Relaxed structures: Im-3m W(110) on Im-3m Mo(110)

1 cell of W(110) on 1 of Mo(110), with [1-11] along [1-1-1]; the film is strained by −0.3% and −0.3% in the plane and +0.4% along its normal. The learned potential PET-MAD placed the film on the substrate, for up to three pairs of terminations. DFT then relaxed up to 6 Å on each side of the interface, with the rest of the substrate held and the rest of the film rigid, and the same atoms of each slab alone.

The interface (Mo6W6), relaxed in r2SCAN+rVV10:
12
Lattice="2.727 0 0 -0.909 2.571 0 0 0 38.4" pbc="T T F"
Mo 0.908 1.288 7.037
Mo 0 0 9.157
Mo 0.909 1.286 11.383
Mo 0 0.002 13.603
Mo 0.909 1.289 15.821
Mo 0.001 0.005 18.043
W 0.911 1.292 20.27
W 0.002 0.008 22.509
W 0.911 1.294 24.754
W 0.003 0.009 26.997
W 0.913 1.296 29.23
W 0.003 0.011 31.387

The slab of Im-3m Mo(110) alone (Mo6), relaxed in r2SCAN+rVV10:
6
Lattice="2.727 0 0 -0.909 2.571 0 0 0 24" pbc="T T F"
Mo 0.908 1.288 6.547
Mo 0 0 8.668
Mo 0.909 1.286 10.893
Mo 1.818 2.571 13.101
Mo 0.906 1.284 15.33
Mo 1.815 2.568 17.453

The strained slab of Im-3m W(110) alone (W6), relaxed in r2SCAN+rVV10:
6
Lattice="2.727 0 0 -0.909 2.571 0 0 0 25.6" pbc="T T F"
W 0.914 1.298 7.271
W 0.004 0.013 9.437
W 0.914 1.299 11.689
W 0.005 0.013 13.922
W 0.915 1.3 16.155
W 0.006 0.016 18.312
